Relaxed structures: P63/mmc MoS2(0001) on Fm-3m LiF(100)

7 cells of MoS2(0001) on 8 of LiF(100), with [1-100] along [011]; the film is strained by +2.0% and +1.0% in the plane and −0.2% along its normal. The learned potential PET-MAD placed the film on the substrate, for up to three pairs of terminations. DFT then relaxed up to 6 Å on each side of the interface, with the rest of the substrate held and the rest of the film rigid, and the same atoms of each slab alone.

The interface (72 F, 72 Li, 28 Mo and 56 S atoms), relaxed in r2SCAN+rVV10:
228
Lattice="-5.6093 0 0 -2.8046 -11.2186 0 0 0 53.76" pbc="T T F"
F -7.007 -9.817 6.651
F -4.202 -9.817 6.651
Li -5.608 -8.416 6.733
Li -2.803 -8.416 6.733
F -7.007 -7.012 6.651
F -4.202 -7.012 6.651
Li -5.608 -5.611 6.733
Li -2.803 -5.611 6.733
F -4.202 -4.207 6.651
F -1.398 -4.207 6.651
Li -5.608 -2.807 6.733
Li -2.803 -2.807 6.733
F -4.202 -1.403 6.651
F -1.398 -1.403 6.651
Li -5.608 -0.002 6.733
Li -2.803 -0.002 6.733
Li -7.007 -9.815 8.667
Li -4.203 -9.815 8.667
F -5.607 -8.415 8.678
F -2.802 -8.415 8.678
Li -7.007 -7.01 8.667
Li -4.203 -7.01 8.667
F -5.607 -5.61 8.678
F -2.802 -5.61 8.678
Li -4.203 -4.205 8.667
Li -1.398 -4.205 8.667
F -5.607 -2.805 8.678
F -2.802 -2.805 8.678
Li -4.203 -1.401 8.667
Li -1.398 -1.401 8.667
F -5.607 -0.001 8.678
F -2.802 -0.001 8.678
F -7.012 -9.816 10.667
F -4.207 -9.816 10.667
Li -5.609 -8.414 10.667
Li -2.805 -8.414 10.667
F -7.012 -7.012 10.667
F -4.207 -7.012 10.667
Li -5.609 -5.609 10.667
Li -2.805 -5.609 10.667
F -4.207 -4.207 10.667
F -1.402 -4.207 10.667
Li -5.609 -2.805 10.667
Li -2.805 -2.805 10.667
F -4.207 -1.402 10.667
F -1.402 -1.402 10.667
Li -2.805 0 10.667
Li 0 0 10.667
Li -7.012 -9.816 12.65
Li -4.207 -9.816 12.65
F -5.609 -8.414 12.65
F -2.805 -8.414 12.65
Li -7.012 -7.012 12.65
Li -4.207 -7.012 12.65
F -5.609 -5.609 12.65
F -2.805 -5.609 12.65
Li -4.207 -4.207 12.65
Li -1.402 -4.207 12.65
F -5.609 -2.805 12.65
F -2.805 -2.805 12.65
Li -4.207 -1.402 12.65
Li -1.402 -1.402 12.65
F -2.805 0 12.65
F 0 0 12.65
F -7.012 -9.816 14.633
F -4.207 -9.816 14.633
Li -5.609 -8.414 14.633
Li -2.805 -8.414 14.633
F -7.012 -7.012 14.633
F -4.207 -7.012 14.633
Li -5.609 -5.609 14.633
Li -2.805 -5.609 14.633
F -4.207 -4.207 14.633
F -1.402 -4.207 14.633
Li -5.609 -2.805 14.633
Li -2.805 -2.805 14.633
F -4.207 -1.402 14.633
F -1.402 -1.402 14.633
Li -2.805 0 14.633
Li 0 0 14.633
Li -7.012 -9.816 16.616
Li -4.207 -9.816 16.616
F -5.609 -8.414 16.616
F -2.805 -8.414 16.616
Li -7.012 -7.012 16.616
Li -4.207 -7.012 16.616
F -5.609 -5.609 16.616
F -2.805 -5.609 16.616
Li -4.207 -4.207 16.616
Li -1.402 -4.207 16.616
F -5.609 -2.805 16.616
F -2.805 -2.805 16.616
Li -4.207 -1.402 16.616
Li -1.402 -1.402 16.616
F -2.805 0 16.616
F 0 0 16.616
F -7.013 -9.816 18.608
F -4.208 -9.816 18.608
Li -5.611 -8.414 18.607
Li -2.806 -8.414 18.608
F -7.013 -7.012 18.608
F -4.208 -7.012 18.608
Li -5.611 -5.609 18.607
Li -2.806 -5.609 18.608
F -4.208 -4.207 18.608
F -1.404 -4.207 18.608
Li -5.611 -2.804 18.608
Li -2.806 -2.805 18.608
F -4.208 -1.402 18.608
F -1.404 -1.402 18.608
Li -2.806 0 18.608
Li -0.001 0 18.608
Li -7.013 -9.817 20.607
Li -4.211 -9.816 20.607
F -5.612 -8.415 20.596
F -2.807 -8.413 20.597
Li -7.012 -7.012 20.607
Li -4.213 -7.012 20.607
F -5.613 -5.609 20.596
F -2.807 -5.609 20.597
Li -4.213 -4.207 20.607
Li -1.402 -4.207 20.607
F -5.612 -2.804 20.597
F -2.807 -2.805 20.597
Li -4.211 -1.403 20.607
Li -1.404 -1.402 20.607
F -2.807 -0.001 20.597
F -0.003 0.001 20.597
Li -2.808 -5.609 22.547
Li -2.808 -11.214 22.557
F -7.014 -9.817 22.608
F -4.212 -9.815 22.606
Li -5.613 -8.417 22.562
Li -2.808 -8.411 22.551
F -7.013 -7.012 22.609
F -4.214 -7.011 22.605
Li -5.613 -5.61 22.565
F -4.214 -4.208 22.605
F -1.404 -4.207 22.609
Li -5.613 -2.802 22.562
Li -2.808 -2.808 22.55
F -4.212 -1.404 22.606
F -1.405 -1.401 22.608
Li -2.808 -0.004 22.557
S -2.845 -10.445 25.537
S -5.647 -8.832 25.535
S -2.845 -7.237 25.539
S -5.646 -5.631 25.535
S -2.845 -4.026 25.54
S -5.647 -2.43 25.536
S -2.844 -0.817 25.538
Mo -4.71 -10.437 27.077
Mo -7.514 -8.839 27.076
Mo -4.71 -7.234 27.078
Mo -1.904 -5.632 27.075
Mo -4.71 -4.029 27.078
Mo -1.905 -2.424 27.075
Mo -4.71 -0.824 27.077
S -2.843 -10.44 28.617
S -5.648 -8.836 28.617
S -2.842 -7.234 28.617
S -5.649 -5.631 28.617
S -2.842 -4.028 28.617
S -5.648 -2.426 28.617
S -2.842 -0.822 28.617
S -4.703 -10.437 31.717
S -7.508 -8.835 31.717
S -4.703 -7.232 31.717
S -1.898 -5.629 31.717
S -4.703 -4.027 31.717
S -1.898 -2.424 31.717
S -4.703 -0.821 31.717
Mo -2.835 -10.438 33.261
Mo -5.64 -8.836 33.261
Mo -2.835 -7.233 33.261
Mo -5.64 -5.631 33.261
Mo -2.835 -4.028 33.261
Mo -5.64 -2.425 33.261
Mo -2.835 -0.823 33.261
S -4.703 -10.439 34.806
S -7.508 -8.836 34.806
S -4.703 -7.234 34.806
S -1.899 -5.631 34.806
S -4.703 -4.028 34.806
S -1.899 -2.426 34.806
S -4.703 -0.823 34.806
S -2.837 -10.439 37.907
S -5.642 -8.836 37.907
S -2.837 -7.234 37.907
S -5.642 -5.631 37.907
S -2.837 -4.028 37.907
S -5.642 -2.425 37.907
S -2.837 -0.823 37.907
Mo -4.705 -10.438 39.45
Mo -7.51 -8.836 39.45
Mo -4.705 -7.233 39.45
Mo -1.901 -5.63 39.45
Mo -4.705 -4.028 39.45
Mo -1.901 -2.425 39.45
Mo -4.705 -0.822 39.45
S -2.837 -10.439 40.994
S -5.642 -8.836 40.994
S -2.837 -7.233 40.994
S -5.642 -5.631 40.994
S -2.837 -4.028 40.994
S -5.642 -2.425 40.994
S -2.837 -0.823 40.994
S -4.711 -10.437 44.037
S -7.516 -8.834 44.037
S -4.711 -7.231 44.037
S -1.907 -5.629 44.037
S -4.711 -4.026 44.037
S -1.906 -2.423 44.037
S -4.711 -0.821 44.037
Mo -2.844 -10.44 45.582
Mo -5.648 -8.837 45.582
Mo -2.844 -7.234 45.582
Mo -5.648 -5.632 45.582
Mo -2.844 -4.029 45.582
Mo -5.648 -2.426 45.582
Mo -2.844 -0.824 45.582
S -4.71 -10.439 47.126
S -7.515 -8.836 47.126
S -4.711 -7.234 47.126
S -1.906 -5.631 47.126
S -4.71 -4.028 47.126
S -1.906 -2.426 47.126
S -4.71 -0.823 47.126

The strained slab of P63/mmc MoS2(0001) alone (28 Mo and 56 S atoms), relaxed in r2SCAN+rVV10:
84
Lattice="-5.6093 0 0 -2.8046 -11.2186 0 0 0 34.56" pbc="T T F"
S -2.855 -10.428 6.495
S -5.659 -8.825 6.495
S -2.855 -7.223 6.495
S -5.659 -5.62 6.495
S -2.855 -4.017 6.495
S -5.659 -2.415 6.495
S -2.855 -0.812 6.495
Mo -4.722 -10.428 8.035
Mo -7.526 -8.825 8.035
Mo -4.722 -7.223 8.035
Mo -1.917 -5.62 8.035
Mo -4.722 -4.017 8.035
Mo -1.917 -2.415 8.035
Mo -4.722 -0.812 8.035
S -2.855 -10.428 9.575
S -5.66 -8.825 9.575
S -2.855 -7.223 9.575
S -5.66 -5.62 9.575
S -2.855 -4.017 9.575
S -5.66 -2.415 9.575
S -2.855 -0.812 9.575
S -4.723 -10.427 12.64
S -7.527 -8.825 12.64
S -4.723 -7.222 12.64
S -1.918 -5.619 12.64
S -4.723 -4.017 12.64
S -1.918 -2.414 12.64
S -4.723 -0.811 12.64
Mo -2.855 -10.428 14.184
Mo -5.66 -8.826 14.184
Mo -2.855 -7.223 14.184
Mo -5.66 -5.621 14.184
Mo -2.855 -4.018 14.184
Mo -5.66 -2.415 14.184
Mo -2.855 -0.813 14.184
S -4.723 -10.429 15.729
S -7.528 -8.826 15.729
S -4.723 -7.224 15.729
S -1.919 -5.621 15.729
S -4.723 -4.018 15.729
S -1.919 -2.416 15.729
S -4.723 -0.813 15.729
S -2.857 -10.429 18.829
S -5.662 -8.826 18.829
S -2.857 -7.223 18.829
S -5.662 -5.621 18.829
S -2.857 -4.018 18.829
S -5.662 -2.416 18.829
S -2.857 -0.813 18.829
Mo -4.725 -10.428 20.373
Mo -7.53 -8.826 20.373
Mo -4.725 -7.223 20.373
Mo -1.921 -5.62 20.373
Mo -4.725 -4.018 20.373
Mo -1.921 -2.415 20.373
Mo -4.725 -0.812 20.373
S -2.857 -10.429 21.917
S -5.662 -8.826 21.917
S -2.857 -7.223 21.917
S -5.662 -5.621 21.917
S -2.857 -4.018 21.917
S -5.662 -2.416 21.917
S -2.857 -0.813 21.917
S -4.731 -10.427 24.96
S -7.536 -8.824 24.96
S -4.731 -7.221 24.96
S -1.926 -5.619 24.96
S -4.731 -4.016 24.96
S -1.926 -2.413 24.96
S -4.731 -0.811 24.96
Mo -2.864 -10.43 26.504
Mo -5.668 -8.827 26.504
Mo -2.864 -7.224 26.504
Mo -5.668 -5.622 26.504
Mo -2.864 -4.019 26.504
Mo -5.668 -2.416 26.504
Mo -2.864 -0.814 26.504
S -4.73 -10.429 28.049
S -7.535 -8.826 28.049
S -4.73 -7.224 28.049
S -1.926 -5.621 28.049
S -4.73 -4.018 28.049
S -1.926 -2.416 28.049
S -4.73 -0.813 28.049
